Relaxed crystal structures

TlMoO4 (P-3), relaxed in r2SCAN:
{"group": "P-3", "cell": {"a": 5.791, "c": 7.642}, "sites": [["Tl", "1a", 0, 0, 0], ["Tl", "1b", 0, 0, 0.5], ["Mo", "2d", "1/3", "2/3", 0.2517], ["O", "2d", "1/3", "2/3", 0.4767], ["O", "6g", 0.2377, 0.338, 0.1796]]}

CsMo3O8 (P-3m1), relaxed in r2SCAN+U:
{"group": "P-3m1", "cell": {"a": 5.842, "c": 8.045}, "sites": [["Cs", "1a", 0, 0, 0], ["Mo", "1b", 0, 0, 0.5], ["Mo", "2d", "1/3", "2/3", 0.2777], ["O", "2d", "1/3", "2/3", 0.0633], ["O", "6i", 0.1662, 0.8338, 0.3472]]}

Cs2MoO3 (Cmcm), relaxed in r2SCAN+U:
{"group": "Cmcm", "cell": {"a": 10.929, "b": 7.796, "c": 5.769}, "sites": [["Cs", "8g", 0.1688, 0.6527, 0.25], ["Mo", "4c", 0, 0.099, 0.25], ["O", "8e", 0.1123, 0, 0], ["O", "4c", 0, 0.3282, 0.25]]}

Rb3LaMo2O8 (P21), relaxed in r2SCAN+U:
{"group": "P2_1", "cell": {"a": 7.844, "b": 6.164, "c": 10.547, "beta": 90.04}, "sites": [["Rb", "2a", 0.001, 0, 0.2958], ["Rb", "2a", 0.1528, 0.991, 0.9261], ["Rb", "2a", 0.292, 0.4907, 0.4236], ["La", "2a", 0.4988, 0.4845, 0.7869], ["Mo", "2a", 0.263, 0.9809, 0.5873], ["Mo", "2a", 0.3203, 0.4983, 0.0815], ["O", "2a", 0.0509, 0.8853, 0.5586], ["O", "2a", 0.2115, 0.4669, 0.9287], ["O", "2a", 0.2571, 0.7312, 0.1812], ["O", "2a", 0.2714, 0.2633, 0.1806], ["O", "2a", 0.3168, 0.2373, 0.6688], ["O", "2a", 0.3401, 0.7771, 0.7036], ["O", "2a", 0.3586, 0.0048, 0.4286], ["O", "2a", 0.48, 0.121, 0.9779]]}

K2LaMoO5 (Pnma), relaxed in r2SCAN:
{"group": "Pnma", "cell": {"a": 12.178, "b": 5.948, "c": 7.769}, "sites": [["K", "4c", 0.8743, 0.25, 0.9304], ["K", "4c", 0.3038, 0.25, 0.1081], ["La", "4c", 0.0786, 0.25, 0.3846], ["Mo", "4c", 0.6401, 0.25, 0.6786], ["O", "8d", 0.445, 0.9593, 0.1676], ["O", "8d", 0.2433, 0.5282, 0.3297], ["O", "4c", 0.0833, 0.25, 0.032]]}

Hg3MoO6 (R-3), relaxed in r2SCAN:
{"group": "R-3", "cell": {"a": 9.487, "c": 10.963}, "sites": [["Hg", "18f", 0.018, 0.2815, 0.2215], ["Mo", "3a", 0, 0, 0], ["Mo", "3b", 0, 0, 0.5], ["O", "18f", 0.0294, 0.181, 0.4025], ["O", "18f", 0.1409, 0.1806, 0.1023]]}

Ba3Mo2O8 (C2/c), relaxed in r2SCAN+U:
{"group": "C2/c", "cell": {"a": 10.556, "b": 5.932, "c": 14.529, "beta": 103.85}, "sites": [["Ba", "4e", 0, 0.281, 0.25], ["Ba", "8f", 0.0998, 0.2508, 0.5527], ["Mo", "8f", 0.2051, 0.2552, 0.8569], ["O", "8f", 0.1697, 0.3579, 0.7348], ["O", "8f", 0.3839, 0.2798, 0.9007], ["O", "8f", 0.1149, 0.4695, 0.9078], ["O", "8f", 0.1496, 0.9898, 0.8983]]}

K3MoO4 (P21/c), relaxed in r2SCAN+U:
{"group": "P2_1/c", "cell": {"a": 8.996, "b": 8.577, "c": 7.665, "beta": 91.79}, "sites": [["K", "4e", 0.2452, 0.026, 0.191], ["K", "4e", 0.5231, 0.2525, 0.0325], ["K", "4e", 0.9721, 0.2505, 0.0507], ["Mo", "4e", 0.2546, 0.5, 0.2097], ["O", "4e", 0.2449, 0.3691, 0.0204], ["O", "4e", 0.2479, 0.715, 0.1985], ["O", "4e", 0.5541, 0.9696, 0.2077], ["O", "4e", 0.9191, 0.9579, 0.1811]]}

K3MoO4 (Pnma), relaxed in r2SCAN+U:
{"group": "Pnma", "cell": {"a": 7.684, "b": 8.991, "c": 8.563}, "sites": [["K", "4c", 0.1922, 0.25, 0.0262], ["K", "8d", 0.0419, 0.5262, 0.2509], ["Mo", "4c", 0.209, 0.25, 0.4991], ["O", "4c", 0.02, 0.25, 0.3679], ["O", "4c", 0.1983, 0.25, 0.7145], ["O", "8d", 0.1953, 0.5666, 0.9624]]}

K3MoO4 (P21/m), relaxed in r2SCAN+U:
{"group": "P2_1/m", "cell": {"a": 5.916, "b": 8.449, "c": 6.385, "beta": 94.45}, "sites": [["K", "2e", 0.2284, 0.25, 0.1889], ["K", "4f", 0.2785, 0.5141, 0.6819], ["Mo", "2e", 0.7225, 0.25, 0.774], ["O", "2e", 0.5048, 0.25, 0.55], ["O", "2e", 0.6443, 0.25, 0.0465], ["O", "4f", 0.8517, 0.444, 0.7375]]}

K3MoO4 (P-1), relaxed in r2SCAN+U:
{"group": "P-1", "cell": {"a": 6.25, "b": 6.447, "c": 7.433, "alpha": 104, "beta": 94.21, "gamma": 105.67}, "sites": [["K", "2i", 0.1536, 0.2773, 0.4555], ["K", "2i", 0.1702, 0.2739, 0.9671], ["K", "2i", 0.3352, 0.7353, 0.8284], ["Mo", "2i", 0.3403, 0.8027, 0.3179], ["O", "2i", 0.0599, 0.5753, 0.2614], ["O", "2i", 0.2652, 0.9709, 0.1674], ["O", "2i", 0.3185, 0.9356, 0.5726], ["O", "2i", 0.4994, 0.395, 0.7468]]}

Cs3MoO4 (P-1), relaxed in r2SCAN+U:
{"group": "P-1", "cell": {"a": 6.676, "b": 7.397, "c": 8.414, "alpha": 113.1, "beta": 89.37, "gamma": 107}, "sites": [["Cs", "2i", 0.1554, 0.2559, 0.4192], ["Cs", "2i", 0.17, 0.2958, 0.9199], ["Cs", "2i", 0.3421, 0.755, 0.8009], ["Mo", "2i", 0.3488, 0.787, 0.3383], ["O", "2i", 0.0749, 0.5885, 0.2887], ["O", "2i", 0.3005, 0.8859, 0.178], ["O", "2i", 0.328, 0.9647, 0.5721], ["O", "2i", 0.4876, 0.5967, 0.3046]]}
